Relaxed structures: amorphous Si66N34 at 2.657 g/cm³

A learned potential made each cell by melting and quenching, and DFT then relaxed it at 0 K.

A cell of the glass, at a fixed density (34 N and 66 Si atoms), relaxed in r2SCAN+rVV10:
100
Lattice="11.3343 0 0 0 11.3343 0 0 0 11.3343" pbc="T T T"
Si 2.901 1.614 0.111
Si 6.09 8.283 0.071
N 7.215 6.939 0.237
Si 1.486 7.262 0.306
Si 7.763 3.863 0.802
N 6.005 3.77 0.932
Si 0.395 4.347 0.903
Si 1.526 9.445 0.876
Si 8.772 6.635 0.986
N 8.542 2.337 1.056
Si 3.571 6.763 1.167
N 5.883 9.633 1.203
Si 4.411 10.685 1.154
Si 7.339 10.575 1.398
Si 10.252 10.73 1.522
N 8.577 5.058 1.739
N 3.059 9.725 1.653
N 8.809 9.742 1.74
N 0.271 9.809 1.999
Si 2.354 4.993 2.112
N 4.542 0.543 2.375
Si 2.882 1.351 2.496
Si 10.052 4.536 2.535
N 10.285 0.743 2.586
Si 8.794 1.604 2.64
Si 5.612 3.599 2.648
Si 9.058 8.228 2.63
Si 3.58 8.432 2.736
N 7.341 0.441 2.754
Si 5.813 1.366 3.21
Si 11.309 8.558 3.216
Si 0.504 1.195 3.363
Si 1.48 6.782 3.419
Si 3.381 3.398 3.465
Si 9.316 3.106 4.243
Si 7.741 7.036 4.186
Si 6.758 4.811 4.331
Si 11.007 5.512 4.379
Si 7.374 10.703 4.422
Si 0.333 3.255 4.698
Si 4.333 9.112 4.798
N 7.878 3.587 5.089
Si 3.506 11.294 5.109
Si 0.129 0 5.355
Si 2.585 7.623 5.352
Si 5.705 0.758 5.479
Si 0.548 8.981 5.544
Si 6.293 8.088 5.602
Si 9.14 0.067 5.698
Si 2.536 3.489 5.715
Si 9.287 6.38 5.835
Si 5.577 5.818 6.109
Si 3.221 5.637 6.516
Si 7.74 2.698 6.568
N 6.175 1.94 6.74
N 8.958 1.459 6.823
Si 2.443 10.169 6.859
Si 10.354 8.016 7.07
N 7.05 8.819 7.051
Si 8.615 9.639 7.225
Si 7.588 5.528 7.344
Si 0.952 0.562 7.462
Si 2.565 2.21 7.762
N 7.953 3.888 7.796
Si 5.566 1.625 8.336
Si 9.366 0.808 8.385
N 3.885 1.264 8.359
N 4.794 7.791 8.472
Si 6.505 8.073 8.498
Si 3.59 9.087 8.551
N 11.046 0.438 8.676
Si 2.319 5.858 8.698
N 7.4 6.586 8.737
N 8.532 10.636 8.651
N 5.902 0.05 8.937
Si 0.224 7.044 8.92
Si 7.733 3.236 9.343
Si 4.239 11.191 9.366
N 6.078 2.759 9.524
N 8.739 1.873 9.577
Si 2.298 3.727 9.551
Si 4.263 6.633 9.702
Si 7.183 10.622 9.72
Si 1.663 8.655 9.759
N 6.683 9.002 9.949
N 5.336 5.304 10.014
Si 6.987 5.835 10.231
Si 0.293 0.206 10.314
Si 0.328 2.991 10.41
N 7.96 4.443 10.52
N 1.163 10.099 10.638
N 1.337 1.478 10.739
Si 5.155 3.696 10.679
N 3.525 3.149 10.759
N 3.941 0.207 11.045
Si 8.818 1.183 11.132
Si 10.812 6.246 11.069
N 7.524 0.046 11.246
N 4.54 7.505 11.222
N 10.219 0.169 11.31

A cell of the glass, at a fixed density (34 N and 66 Si atoms), relaxed in r2SCAN+rVV10:
100
Lattice="11.3343 0 0 0 11.3343 0 0 0 11.3343" pbc="T T T"
Si 6.834 10.658 0.037
Si 4.579 0.613 0.14
Si 5.714 8.567 0.149
Si 9.662 1.846 0.82
Si 7.837 3.303 0.98
Si 2.391 6.762 1.063
Si 8.887 10.982 1.094
Si 9.965 8.849 1.199
N 1.509 1.207 1.258
Si 9.118 5.341 1.449
Si 0.964 8.727 1.622
Si 4.477 7.621 1.843
Si 2.876 0.236 1.893
Si 4.326 4.055 1.949
Si 5.385 1.925 2.132
N 10.612 2.54 2.143
Si 11.047 4.249 2.102
Si 2.052 4.795 2.256
N 7.028 2.614 2.382
Si 0.566 1.586 2.683
Si 5.398 5.825 3.075
Si 7.905 10.786 3.148
Si 8.773 8.601 3.197
Si 4.197 9.423 3.281
Si 1.311 10.374 3.325
Si 5.649 11.239 3.313
N 11.297 0.151 3.47
Si 7.493 6.702 3.657
Si 10.03 5.553 3.791
Si 3.175 1.62 3.853
N 1.607 2.324 3.935
Si 7.713 2.327 3.98
N 8.526 0.771 4.134
Si 1.993 5.582 4.453
Si 5.575 8.163 4.622
Si 10.137 0.573 4.738
Si 9.396 3.527 4.925
Si 2.554 9.327 4.898
Si 0.971 7.628 4.984
Si 4.311 6.189 5.079
Si 10.131 8.783 5.103
N 10.595 2.23 5.233
N 6.442 2.486 5.214
Si 5.464 1.024 5.304
Si 0.876 2.846 5.44
N 3.724 1.296 5.471
N 1.031 4.579 5.573
N 6.661 8.89 5.838
N 10.06 10.466 5.757
Si 7.531 7.359 5.876
N 9.182 7.866 6.348
N 8.625 3.745 6.504
Si 6.884 3.538 6.559
N 5.9 0.202 6.724
Si 5.942 5.696 6.683
N 1.081 7.083 6.669
N 1.606 2.36 6.935
Si 2.871 1.229 7.032
Si 0.797 5.473 7.053
Si 6.564 9.993 7.144
Si 2.818 9.585 7.189
N 10.462 5.557 7.533
Si 9.778 10.419 7.478
N 2.045 11.117 7.517
Si 9.464 6.909 7.696
Si 9.566 4.153 7.887
Si 1.072 8.199 7.964
N 8.09 10.39 7.994
Si 5.705 1.221 8.116
N 6.435 2.804 8.056
N 11.126 9.384 8.062
N 10.546 0.408 8.282
N 4.029 1.585 8.281
Si 4.734 9.006 8.312
Si 1.119 3.094 8.447
N 1.69 4.741 8.367
N 10.728 3.079 8.482
Si 4.737 6.644 8.467
Si 0.665 10.861 8.549
N 8.429 4.482 9.151
Si 7.434 0.141 9.287
Si 10.057 1.692 9.252
Si 7.417 3.107 9.44
Si 2.959 5.34 9.426
N 8.37 1.644 9.466
Si 8.296 6.183 9.631
N 1.824 2.238 9.784
Si 3.574 2.26 9.827
N 3.953 3.983 10.014
Si 0.873 7.358 10.117
N 1.075 10.948 10.232
Si 6.104 6.557 10.357
Si 4.02 9.76 10.412
N 2.178 6.306 10.686
N 10.733 1.741 10.819
Si 1.004 1.206 10.941
Si 1.724 9.474 10.9
N 6.655 3.339 10.98
Si 5.248 4.413 11.13
Si 9.953 6.935 11.157

A cell of the glass, at a fixed density (34 N and 66 Si atoms), relaxed in r2SCAN+rVV10:
100
Lattice="11.3343 0 0 0 11.3343 0 0 0 11.3343" pbc="T T T"
Si 10.263 3.599 0.141
Si 4.272 5.805 0.21
Si 10.098 0.692 0.254
N 2.777 10.893 0.371
N 8.682 6.226 0.619
N 5.802 6.472 0.827
N 0.396 9.42 0.827
N 0.322 6.649 0.986
Si 1.425 8.001 1.033
N 0.263 0.878 1.132
Si 7.842 2.131 1.064
N 8.82 3.565 1.148
N 8.724 0.618 1.306
Si 4.253 10.563 1.338
Si 1.292 10.85 1.278
N 0.173 3.741 1.356
Si 7.605 10.588 1.609
Si 8.624 5.076 1.937
Si 0.81 2.296 2.081
Si 3.163 2.799 2.07
Si 0.24 5.329 2.146
N 6.623 2.176 2.245
Si 3.178 5.144 2.193
Si 5.944 6.373 2.519
Si 5.805 0.547 2.643
N 7.104 5.09 2.767
N 1.895 10.526 2.832
N 10.018 5.525 2.907
Si 2.631 8.874 2.884
N 1.659 5.47 3.097
N 6.344 7.926 3.139
Si 7.972 8.599 3.089
N 4.442 5.86 3.185
Si 6.451 3.535 3.324
Si 5.134 9.164 3.454
Si 9.59 6.911 3.927
Si 4.344 2.965 4.117
Si 0.069 1.707 4.291
Si 1.012 10.855 4.287
Si 10.82 8.948 4.626
Si 9.227 0.743 4.746
Si 5.008 0.849 4.824
N 7.386 3.425 4.79
Si 1.931 5.247 4.84
Si 4.26 5.213 4.827
Si 8.682 9.827 4.925
Si 3.478 8.559 5.044
Si 7.258 1.772 5.383
N 9.079 6.11 5.426
Si 2.915 10.745 5.634
Si 8.111 4.635 5.794
Si 1.335 3.181 5.863
Si 1.954 7.112 6.269
Si 0.043 8.312 6.735
Si 5.4 5.983 6.753
Si 9.997 6.422 6.948
Si 9.809 1.132 6.963
N 6.916 5.148 6.977
Si 7.479 9.696 6.964
Si 9.506 3.388 7.228
Si 0.087 4.537 7.341
Si 5.436 8.527 7.344
N 2.389 10.62 7.305
Si 6.972 0.679 7.389
Si 3.054 2.613 7.641
N 10.784 0.001 7.844
Si 0.787 10.223 7.882
Si 3.986 4.68 8.113
Si 4.848 1.03 8.263
N 8.848 6.448 8.304
N 8.646 9.406 8.327
Si 3.817 10.242 8.297
N 8.47 0.884 8.46
Si 7.697 5.108 8.539
Si 2.371 6.267 8.475
N 8.48 3.583 8.641
Si 9.444 10.827 8.87
Si 8.748 7.917 9.212
Si 0.842 4.68 9.519
N 0.991 9.883 9.55
Si 8.469 2.236 9.647
Si 5.775 8.466 9.673
Si 1.986 2.582 9.774
N 6.725 5.148 9.955
Si 5.147 4.278 10.091
Si 3.629 7.352 10.083
N 7.321 7.767 10.144
N 10.186 7.927 10.236
Si 2.55 9.843 10.311
Si 5.662 1.153 10.476
N 10.648 4.962 10.462
N 9.917 10.692 10.499
N 9.938 2.129 10.608
Si 11.032 9.391 10.612
N 7.193 2.006 10.758
N 2.53 8.276 11.039
Si 7.155 6.377 11.111
Si 3.946 2.504 11.163
Si 10.288 6.499 11.211
Si 5.995 10.257 11.172

A cell of the glass, at a fixed density (34 N and 66 Si atoms), relaxed in r2SCAN+rVV10:
100
Lattice="11.3343 0 0 0 11.3343 0 0 0 11.3343" pbc="T T T"
Si 6.576 0.175 0.003
N 9.668 9.36 0.731
N 9.983 0.857 0.803
N 8.213 3.059 0.773
Si 6.605 2.343 0.897
N 2.404 7.467 0.872
Si 6.071 8.186 0.945
Si 3.466 0.476 0.984
Si 1.19 6.264 1.023
N 8.342 5.853 1.078
N 10.861 6.882 1.077
Si 1.564 10.572 1.158
N 10.816 3.5 1.431
Si 4.722 5.1 1.518
Si 4.004 7.271 1.48
Si 9.542 2.31 1.609
Si 6.767 6.167 1.762
Si 6.643 10.221 1.936
Si 9.536 6.509 2.144
Si 9.566 9.476 2.468
N 1.246 5.636 2.641
N 8.253 10.627 2.673
Si 0.001 4.427 2.785
Si 3.843 1.442 3.005
N 9.029 7.926 3.05
Si 6.127 2.109 3.199
Si 0.583 9.445 3.171
N 9.296 1.951 3.304
N 9.992 5.373 3.327
Si 3.759 4.653 3.644
Si 4.617 7.718 3.645
Si 8.067 0.739 3.655
N 0.455 3.176 3.848
Si 2.215 2.958 3.925
Si 5.383 9.867 3.895
Si 6.448 6.298 4.002
Si 1.289 6.796 4.024
Si 10.311 2.595 4.57
Si 5.827 4.062 4.553
Si 8.114 7.789 4.554
Si 3.675 11.179 4.677
Si 10.033 5.569 5.037
Si 3.439 6.488 5.106
Si 1.513 10.377 5.129
N 8.085 0.11 5.266
N 0.319 6.121 5.331
Si 7.18 9.929 5.378
N 9.677 3.943 5.474
N 8.932 6.743 5.702
N 10.41 1.394 5.792
Si 2.217 2.676 6.123
Si 0.704 0.988 6.269
Si 4.062 1.412 6.373
Si 8.968 0.808 6.567
Si 5.072 3.575 6.692
Si 1.231 6.33 6.846
Si 5.374 6.782 6.845
Si 1.687 8.774 6.846
Si 9.355 3.557 7.101
Si 8.053 6.488 7.181
N 8.249 2.25 7.274
Si 4.125 8.815 7.444
Si 6.002 10.291 7.388
Si 2.838 4.511 7.63
N 8.811 5.058 7.847
N 9.326 10.976 7.782
N 0.322 9.258 7.927
N 0.601 0.838 8.016
Si 6.745 2.682 8.101
N 10.793 3.51 8.069
N 0.067 6.325 8.206
Si 5.194 0.966 8.283
Si 10.956 10.815 8.448
Si 0.656 2.451 8.743
Si 7.963 10.28 8.68
N 2.086 3.435 8.845
Si 10.318 5.054 8.76
Si 11.22 7.885 8.914
Si 5.129 5.938 9.018
Si 8.144 8.029 8.956
N 3.466 5.464 9.115
N 9.671 7.753 9.744
Si 4.05 9.12 9.735
Si 6.587 4.305 9.805
Si 6.015 7.819 10.047
N 10.763 10.953 10.12
Si 2.737 4.322 10.201
N 7.933 10.978 10.327
Si 4.519 11.32 10.307
N 10.034 4.664 10.424
N 0.646 8.181 10.409
N 0.404 2.289 10.467
Si 2.105 8.745 11.076
Si 0.14 0.767 11.225
Si 4.786 3.506 11.21
Si 0.025 3.827 11.193
Si 8.469 4.571 11.24
Si 10.464 8.073 11.248
Si 9.414 10.845 11.187
N 1.419 4.883 11.253

A cell of the glass, at a fixed density (34 N and 66 Si atoms), relaxed in r2SCAN+rVV10:
100
Lattice="11.3343 0 0 0 11.3343 0 0 0 11.3343" pbc="T T T"
N 3.646 1.148 0.392
Si 10.198 4.751 0.354
Si 10.817 8.021 0.36
Si 4.109 2.791 0.496
N 9.726 3.048 0.658
Si 2.043 0.637 0.833
N 5.46 5.986 0.793
Si 6.455 4.525 0.976
Si 9.42 9.738 1.044
Si 2.031 3.608 1.161
N 1.262 2.034 1.541
N 5.488 3.167 1.503
Si 7.248 8.808 1.452
N 2.517 10.631 1.839
Si 4.139 9.937 1.879
Si 5.563 7.184 2.018
N 7.814 4.48 2.069
Si 10.707 6.267 2.099
Si 8.86 2.987 2.162
N 4.096 8.192 2.177
N 7.685 1.763 2.62
Si 1.609 5.572 2.606
Si 6.148 2.549 3.021
Si 0.405 1.865 3.067
N 0.246 0.11 3.222
Si 2.791 7.645 3.249
Si 10.09 10.554 3.154
N 5.006 10.665 3.185
N 10.212 2.807 3.283
Si 1.759 10.587 3.334
N 5.893 6.219 3.416
Si 6.629 10.051 3.36
Si 7.327 5.168 3.621
N 1.576 8.892 3.63
Si 8.185 0.496 3.728
N 5.026 1.883 4.188
N 1.441 2.433 4.243
Si 9.452 6.053 4.229
N 6.622 3.727 4.261
N 10.183 9.272 4.377
Si 4.422 0.268 4.514
Si 10.428 4.011 4.588
Si 1.463 4.063 4.575
N 2.718 11.277 4.616
N 3.578 7.304 4.77
Si 5.043 6.351 4.925
Si 0.438 8.789 4.929
Si 5.382 3.237 5.375
Si 6.849 8.79 5.379
N 4.532 4.784 5.599
N 0.731 7.237 5.582
Si 9.056 9.621 5.714
Si 9.094 0.639 5.889
N 6.279 7.162 5.866
Si 1.815 0.042 6.083
Si 2.423 6.99 6.069
N 0.836 9.92 6.203
Si 2.909 4.802 6.272
Si 5.367 10.313 6.379
Si 11.267 1.275 6.621
Si 10.885 6.381 6.57
Si 10.648 3.554 6.961
N 9.762 9.119 7.223
Si 4.825 2.027 7.359
Si 7.044 6.589 7.353
N 2.801 7.893 7.479
Si 6.815 4.175 7.576
Si 11.259 9.903 7.694
Si 9.213 7.524 7.754
N 2.652 4.266 7.915
Si 4.194 8.858 7.884
Si 6.249 0.38 8.012
N 0.664 6.234 7.963
Si 2.959 0.494 8.084
Si 8.473 0.86 8.145
N 11.261 0.257 8.179
Si 0.987 4.594 8.38
Si 8.905 3.241 8.52
Si 1.575 7.53 8.675
Si 3.336 2.95 8.815
N 2.065 1.783 9
Si 5.776 7.634 9.041
N 0.613 8.98 8.954
Si 0.57 1.085 9.601
Si 5.643 4.359 9.615
Si 3.403 10.108 9.628
Si 8.48 5.109 10.142
Si 9.034 7.474 10.065
N 4.405 3.245 10.169
Si 6.592 11.192 10.22
Si 7.1 8.9 10.409
Si 9.889 2.125 10.541
Si 1.236 9.552 10.511
Si 8.824 0.079 10.581
Si 4.653 6.278 10.56
N 7.019 4.319 10.712
Si 0.99 4.707 10.719
Si 2.312 6.676 10.749
N 0.993 11.291 10.899
Si 4.63 11.083 11.304

A cell of the glass, at a fixed density (34 N and 66 Si atoms), relaxed in r2SCAN+rVV10:
100
Lattice="11.3343 0 0 0 11.3343 0 0 0 11.3343" pbc="T T T"
N 8.145 9.332 0.287
Si 5.116 3.549 0.389
N 10.338 7.157 0.442
N 9.936 4.379 0.507
Si 3.324 5.098 0.804
N 10.865 9.79 0.935
Si 0.28 8.228 0.987
N 11.171 1.172 1.106
N 2.072 10.804 1.06
Si 3.467 0.499 1.183
Si 6.762 6.378 1.2
Si 5.004 10.063 1.337
Si 9.675 5.873 1.355
Si 7.829 1.017 1.531
Si 7.359 10.072 1.679
Si 0.49 11.025 1.696
Si 10.964 3.834 1.867
Si 9.956 1.774 2.245
Si 1.94 3.833 2.181
N 8.213 6.238 2.191
Si 4.656 6.336 2.345
Si 5.671 2.912 2.621
N 10.711 5.373 2.581
N 0.709 7.867 2.681
N 6.698 1.479 2.777
Si 3.356 2.116 2.885
Si 4.323 8.543 3.115
Si 0.049 6.527 3.6
Si 6.827 8.759 3.667
Si 1.654 8.871 3.844
Si 8.248 6.799 3.871
Si 0.431 10.881 3.996
Si 7.234 3.973 4.077
Si 1.774 5.054 4.177
Si 7.215 0.805 4.333
Si 9.642 0.844 4.537
Si 2.237 0.914 4.55
N 9.897 6.932 4.545
Si 4.038 5.535 4.667
N 7.324 5.589 4.741
Si 9.47 3.167 4.926
Si 3.658 7.732 5.366
Si 6.15 10.222 5.422
N 1.948 8.153 5.506
Si 4.046 0.015 5.735
Si 0.274 4.141 5.691
Si 6.563 2.473 5.807
Si 1.759 2.342 6.321
Si 10.058 6.841 6.266
Si 7.414 5.249 6.45
N 11.175 5.569 6.658
Si 4.356 2.318 6.789
Si 4.94 4.687 6.814
Si 9.362 0.686 6.95
N 8.479 6.546 6.987
N 10.839 8.225 7.01
Si 5 8.628 7.024
Si 1.25 8.351 7.135
Si 8.351 3.023 7.161
Si 7.456 10.632 7.367
N 8.331 9.157 7.669
N 1.751 9.932 7.734
N 10.521 10.958 7.722
N 1.287 1.553 7.809
Si 3.49 10.299 7.773
N 6.011 7.48 7.962
Si 9.994 9.338 8.031
Si 7.725 7.608 8.109
Si 0.516 5.747 8.236
N 4.212 5.248 8.339
Si 0.792 11.28 8.271
N 1.463 4.35 8.399
N 1.586 7.15 8.42
Si 4.461 0.911 8.681
Si 1.238 2.769 9.065
Si 5.136 6.52 9.168
Si 2.906 4.592 9.317
Si 6.273 11.047 9.335
N 10.599 5.711 9.444
Si 7.999 3.361 9.493
N 10.241 8.874 9.683
N 8.159 7.218 9.759
N 4.099 7.785 9.838
N 0.86 0.019 10.005
N 11.115 2.669 9.966
N 2.697 2.986 9.962
Si 2.41 7.352 10.025
Si 9.892 7.196 10.102
Si 10.082 4.118 10.162
N 9.443 0.258 10.514
Si 7.858 1.094 10.499
Si 5.04 9.146 10.477
Si 6.522 4.999 10.563
N 2.649 5.716 10.615
Si 10.974 1.08 10.72
Si 3.854 1.892 10.657
Si 2.059 10.146 10.762
Si 7.143 8.075 10.961
Si 9.664 9.915 11.014
N 1.571 8.407 11.11
